Relaxed structures: P63/mmc Li3As(10-10) on Fd-3m Si(111)

3 cells of Li3As(10-10) on 8 of Si(111), with [0001] along [10-1]; the film is strained by +2.1% and −0.9% in the plane and −0.2% along its normal. The learned potential PET-MAD placed the film on the substrate, for up to three pairs of terminations. DFT then relaxed up to 6 Å on each side of the interface, with the rest of the substrate held and the rest of the film rigid, and the same atoms of each slab alone.

The interface (36 As, 8 H, 108 Li and 128 Si atoms), relaxed in r2SCAN+rVV10:
280
Lattice="7.6806 0 0 0 13.3032 0 0 0 61.44" pbc="T T F"
H 0.012 0.006 6.784
H 3.852 0.006 6.784
H 1.932 3.332 6.784
H 5.772 3.332 6.784
H 0.012 6.657 6.784
H 3.852 6.657 6.784
H 1.932 9.983 6.784
H 5.772 9.983 6.784
Si 0.009 0.004 8.278
Si 3.849 0.004 8.278
Si 1.929 3.33 8.278
Si 5.769 3.33 8.278
Si 0.009 6.655 8.278
Si 3.849 6.655 8.278
Si 1.929 9.981 8.278
Si 5.769 9.981 8.278
Si 1.928 1.111 9.034
Si 5.768 1.111 9.034
Si 0.008 4.437 9.034
Si 3.848 4.437 9.034
Si 1.928 7.763 9.034
Si 5.768 7.763 9.034
Si 0.008 11.088 9.034
Si 3.848 11.088 9.034
Si 1.929 1.112 11.383
Si 5.77 1.112 11.383
Si 0.009 4.438 11.383
Si 3.85 4.438 11.383
Si 1.929 7.764 11.383
Si 5.77 7.764 11.383
Si 0.009 11.09 11.383
Si 3.85 11.09 11.383
Si 0.01 2.22 12.163
Si 3.85 2.22 12.163
Si 1.93 5.546 12.163
Si 5.77 5.546 12.163
Si 0.01 8.872 12.163
Si 3.85 8.872 12.163
Si 1.93 12.198 12.163
Si 5.77 12.198 12.163
Si 0 2.217 14.51
Si 3.84 2.217 14.51
Si 1.92 5.543 14.51
Si 5.76 5.543 14.51
Si 0 8.869 14.51
Si 3.84 8.869 14.51
Si 1.92 12.195 14.51
Si 5.76 12.195 14.51
Si 0 0 15.293
Si 3.84 0 15.293
Si 1.92 3.326 15.293
Si 5.76 3.326 15.293
Si 0 6.652 15.293
Si 3.84 6.652 15.293
Si 1.92 9.977 15.293
Si 5.76 9.977 15.293
Si 0 0 17.645
Si 3.84 0 17.645
Si 1.92 3.326 17.645
Si 5.76 3.326 17.645
Si 0 6.652 17.645
Si 3.84 6.652 17.645
Si 1.92 9.977 17.645
Si 5.76 9.977 17.645
Si 1.92 1.109 18.429
Si 5.76 1.109 18.429
Si 0 4.434 18.429
Si 3.84 4.434 18.429
Si 1.92 7.76 18.429
Si 5.76 7.76 18.429
Si 0 11.086 18.429
Si 3.84 11.086 18.429
Si 1.92 1.109 20.781
Si 5.76 1.109 20.781
Si 0 4.434 20.781
Si 3.84 4.434 20.781
Si 1.92 7.76 20.781
Si 5.76 7.76 20.781
Si 0 11.086 20.781
Si 3.84 11.086 20.781
Si 0 2.217 21.565
Si 3.84 2.217 21.565
Si 1.92 5.543 21.565
Si 5.76 5.543 21.565
Si 0 8.869 21.565
Si 3.84 8.869 21.565
Si 1.92 12.195 21.565
Si 5.76 12.195 21.565
Si 0 2.217 23.916
Si 3.84 2.217 23.916
Si 1.92 5.543 23.916
Si 5.76 5.543 23.916
Si 0 8.869 23.916
Si 3.84 8.869 23.916
Si 1.92 12.195 23.916
Si 5.76 12.195 23.916
Si 0 0 24.7
Si 3.84 0 24.7
Si 1.92 3.326 24.7
Si 5.76 3.326 24.7
Si 0 6.652 24.7
Si 3.84 6.652 24.7
Si 1.92 9.977 24.7
Si 5.76 9.977 24.7
Si 1.909 3.329 27.042
Si 5.762 3.349 27.029
Si 3.849 6.684 27.048
Si 0.05 6.676 27.069
Si 1.905 10.001 27.091
Si 5.76 9.954 27.076
Si 3.833 13.286 27.064
Si 7.667 13.274 27.059
Si 3.833 4.457 27.749
Si 1.898 1.11 27.786
Si 5.76 1.133 27.757
Si 0.001 4.45 27.808
Si 5.792 7.727 27.879
Si 1.962 7.795 27.912
Si 3.852 11.075 27.88
Si 7.641 11.082 27.923
Si 5.728 1.126 30.099
Si 3.759 4.452 30.067
Si 1.887 1.08 30.16
Si 7.663 4.432 30.163
Si 5.855 7.745 30.253
Si 1.967 7.765 30.298
Si 3.799 11.105 30.25
Si 7.634 11.08 30.313
Si 3.794 2.247 30.809
Si 7.669 2.214 30.872
Si 5.691 5.437 30.991
Si 1.887 5.495 31.014
Si 1.869 12.231 31.048
Si 3.969 8.876 31.099
Si 5.686 12.293 31.078
Si 0.067 8.865 31.178
Li 5.63 2.255 32.572
Li 3.065 0.702 32.81
Li 3.142 6.539 32.908
Li 6.523 7.386 32.997
Li 2.971 11.132 33.03
Li 3.13 3.69 33.06
Li 0.518 4.629 33.246
Li 6.758 10.386 33.243
As 5.486 4.877 33.339
As 5.455 12.909 33.414
Li 0.563 13.001 33.391
Li 1.547 8.744 33.536
As 4.371 8.906 33.465
As 1.817 2.045 34.737
Li 6.95 1.984 34.935
As 1.456 6.504 34.951
As 1.235 10.963 34.971
Li 4.081 6.793 35.054
Li 4.11 10.98 35.104
Li 4.24 1.046 35.236
Li 6.781 5.895 35.26
Li 6.613 12.077 35.532
Li 4.803 4.108 35.837
Li 5.808 8.816 35.903
Li 1.587 4.255 35.97
Li 1.654 13.149 36.012
Li 1.629 8.736 36.076
As 5.493 2.057 37.238
Li 2.901 2.104 37.334
As 5.38 6.482 37.273
Li 0.367 2.049 37.396
Li 2.799 6.472 37.37
Li 0.315 6.565 37.387
Li 0.251 10.825 37.38
Li 2.769 10.93 37.412
As 5.341 10.876 37.363
As 1.577 4.271 38.572
Li 4.142 4.272 38.552
Li 6.694 4.271 38.552
As 1.577 8.706 38.572
Li 4.142 8.707 38.552
Li 6.694 8.705 38.552
As 1.577 13.14 38.572
Li 4.142 13.141 38.552
Li 6.694 13.14 38.552
Li 1.579 2.054 39.815
Li 5.422 2.055 39.795
Li 1.579 6.489 39.815
Li 5.422 6.489 39.795
Li 1.579 10.923 39.815
Li 5.422 10.923 39.795
As 5.418 4.271 41.039
As 5.418 8.706 41.039
As 5.418 13.14 41.039
Li 0.302 4.269 41.058
Li 2.852 4.275 41.056
Li 0.302 8.703 41.058
Li 2.852 8.709 41.056
Li 0.302 13.138 41.058
Li 2.852 13.144 41.056
As 1.577 2.054 42.328
Li 4.142 2.055 42.308
Li 6.694 2.054 42.308
As 1.577 6.488 42.328
Li 4.142 6.489 42.308
Li 6.694 6.488 42.308
As 1.577 10.923 42.328
Li 4.142 10.924 42.308
Li 6.694 10.922 42.308
Li 1.579 4.272 43.571
Li 5.422 4.272 43.551
Li 1.579 8.706 43.571
Li 5.422 8.706 43.551
Li 1.579 13.14 43.571
Li 5.422 13.141 43.551
Li 0.302 2.051 44.814
Li 2.852 2.058 44.812
As 5.418 2.054 44.795
Li 0.302 6.486 44.814
Li 2.852 6.492 44.812
As 5.418 6.489 44.795
Li 0.302 10.92 44.814
Li 2.852 10.926 44.812
As 5.418 10.923 44.795
As 1.577 4.271 46.084
Li 4.142 4.272 46.064
Li 6.694 4.271 46.064
As 1.577 8.706 46.084
Li 4.142 8.707 46.064
Li 6.694 8.705 46.064
As 1.577 13.14 46.084
Li 4.142 13.141 46.064
Li 6.694 13.14 46.064
Li 1.579 2.054 47.327
Li 5.422 2.055 47.307
Li 1.579 6.489 47.327
Li 5.422 6.489 47.307
Li 1.579 10.923 47.327
Li 5.422 10.923 47.307
Li 0.302 4.269 48.57
Li 2.852 4.275 48.568
As 5.418 4.271 48.551
Li 0.302 8.703 48.57
Li 2.852 8.709 48.568
As 5.418 8.706 48.551
Li 0.302 13.138 48.57
Li 2.852 13.144 48.568
As 5.418 13.14 48.551
As 1.577 2.052 49.803
Li 4.141 2.056 49.811
Li 6.691 2.052 49.808
As 1.577 6.487 49.803
Li 4.141 6.49 49.811
Li 6.691 6.486 49.808
As 1.577 10.921 49.803
Li 4.141 10.925 49.811
Li 6.691 10.921 49.808
Li 1.581 4.269 51.026
Li 5.423 4.269 51.049
Li 1.581 8.704 51.026
Li 5.423 8.704 51.049
Li 1.581 13.138 51.026
Li 5.423 13.138 51.049
Li 0.301 2.052 52.27
Li 2.846 2.055 52.265
Li 0.301 6.486 52.27
Li 2.846 6.489 52.265
Li 0.301 10.921 52.27
Li 2.846 10.923 52.265
As 5.415 2.053 52.388
As 5.415 6.487 52.388
As 5.415 10.922 52.388
Li 4.062 4.271 53.417
Li 6.764 4.268 53.417
Li 4.062 8.706 53.417
Li 6.764 8.702 53.417
Li 4.062 13.14 53.417
Li 6.764 13.136 53.417
As 1.574 4.271 53.505
As 1.574 8.705 53.505
As 1.574 13.14 53.505
Li 1.585 2.053 54.735
Li 1.585 6.487 54.735
Li 1.585 10.921 54.735

The strained slab of P63/mmc Li3As(10-10) alone (36 As and 108 Li atoms), relaxed in r2SCAN+rVV10:
144
Lattice="7.6806 0 0 0 13.3032 0 0 0 35.84" pbc="T T F"
Li 5.437 2.055 6.736
Li 5.437 6.49 6.736
Li 5.437 10.924 6.736
As 5.434 4.272 7.939
As 5.434 8.707 7.939
As 5.434 13.141 7.939
Li 0.248 4.272 8.052
Li 2.94 4.273 8.052
Li 0.248 8.706 8.052
Li 2.94 8.707 8.052
Li 0.248 13.141 8.052
Li 2.94 13.142 8.052
As 1.594 2.056 9.075
As 1.594 6.49 9.075
As 1.594 10.924 9.075
Li 4.165 2.056 9.2
Li 6.704 2.055 9.202
Li 4.165 6.49 9.2
Li 6.704 6.49 9.202
Li 4.165 10.924 9.2
Li 6.704 10.924 9.202
Li 1.596 4.273 10.417
Li 5.435 4.272 10.434
Li 1.596 8.707 10.417
Li 5.435 8.707 10.434
Li 1.596 13.141 10.417
Li 5.435 13.141 10.434
Li 0.321 2.055 11.66
Li 2.868 2.056 11.661
As 5.435 2.055 11.664
Li 0.321 6.49 11.66
Li 2.868 6.491 11.661
As 5.435 6.49 11.664
Li 0.321 10.924 11.66
Li 2.868 10.925 11.661
As 5.435 10.924 11.664
As 1.594 4.273 12.931
Li 4.159 4.274 12.911
Li 6.711 4.272 12.911
As 1.594 8.707 12.931
Li 4.159 8.708 12.911
Li 6.711 8.707 12.911
As 1.594 13.141 12.931
Li 4.159 13.143 12.911
Li 6.711 13.141 12.911
Li 1.596 2.056 14.174
Li 5.439 2.056 14.154
Li 1.596 6.49 14.174
Li 5.439 6.49 14.154
Li 1.596 10.925 14.174
Li 5.439 10.925 14.154
Li 0.319 4.27 15.417
Li 2.869 4.276 15.415
As 5.435 4.273 15.398
Li 0.319 8.705 15.417
Li 2.869 8.711 15.415
As 5.435 8.707 15.398
Li 0.319 13.139 15.417
Li 2.869 13.145 15.415
As 5.435 13.142 15.398
As 1.594 2.055 16.687
Li 4.159 2.057 16.667
Li 6.711 2.055 16.667
As 1.594 6.49 16.687
Li 4.159 6.491 16.667
Li 6.711 6.489 16.667
As 1.594 10.924 16.687
Li 4.159 10.925 16.667
Li 6.711 10.924 16.667
Li 1.596 4.273 17.93
Li 5.439 4.273 17.91
Li 1.596 8.707 17.93
Li 5.439 8.708 17.91
Li 1.596 13.142 17.93
Li 5.439 13.142 17.91
Li 0.319 2.053 19.173
Li 2.869 2.059 19.171
As 5.435 2.056 19.154
Li 0.319 6.487 19.173
Li 2.869 6.494 19.171
As 5.435 6.49 19.154
Li 0.319 10.922 19.173
Li 2.869 10.928 19.171
As 5.435 10.924 19.154
As 1.594 4.273 20.443
Li 4.159 4.274 20.423
Li 6.711 4.272 20.423
As 1.594 8.707 20.443
Li 4.159 8.708 20.423
Li 6.711 8.707 20.423
As 1.594 13.141 20.443
Li 4.159 13.143 20.423
Li 6.711 13.141 20.423
Li 1.596 2.056 21.686
Li 5.439 2.056 21.666
Li 1.596 6.49 21.686
Li 5.439 6.49 21.666
Li 1.596 10.925 21.686
Li 5.439 10.925 21.666
Li 0.319 4.27 22.929
Li 2.869 4.276 22.927
As 5.435 4.273 22.91
Li 0.319 8.705 22.929
Li 2.869 8.711 22.927
As 5.435 8.707 22.91
Li 0.319 13.139 22.929
Li 2.869 13.145 22.927
As 5.435 13.142 22.91
As 1.594 2.054 24.161
Li 4.158 2.058 24.169
Li 6.708 2.054 24.167
As 1.594 6.488 24.161
Li 4.158 6.492 24.169
Li 6.708 6.488 24.167
As 1.594 10.922 24.161
Li 4.158 10.926 24.169
Li 6.708 10.922 24.167
Li 1.598 4.271 25.384
Li 5.44 4.271 25.408
Li 1.598 8.705 25.384
Li 5.44 8.705 25.408
Li 1.598 13.14 25.384
Li 5.44 13.14 25.408
Li 0.318 2.054 26.628
Li 2.863 2.056 26.624
Li 0.318 6.488 26.628
Li 2.863 6.49 26.624
Li 0.318 10.922 26.628
Li 2.863 10.925 26.624
As 5.432 2.054 26.747
As 5.432 6.489 26.747
As 5.432 10.923 26.747
Li 4.079 4.273 27.776
Li 6.781 4.269 27.776
Li 4.079 8.707 27.776
Li 6.781 8.703 27.776
Li 4.079 13.142 27.776
Li 6.781 13.138 27.776
As 1.591 4.272 27.864
As 1.591 8.707 27.864
As 1.591 13.141 27.864
Li 1.602 2.054 29.094
Li 1.602 6.488 29.094
Li 1.602 10.923 29.094
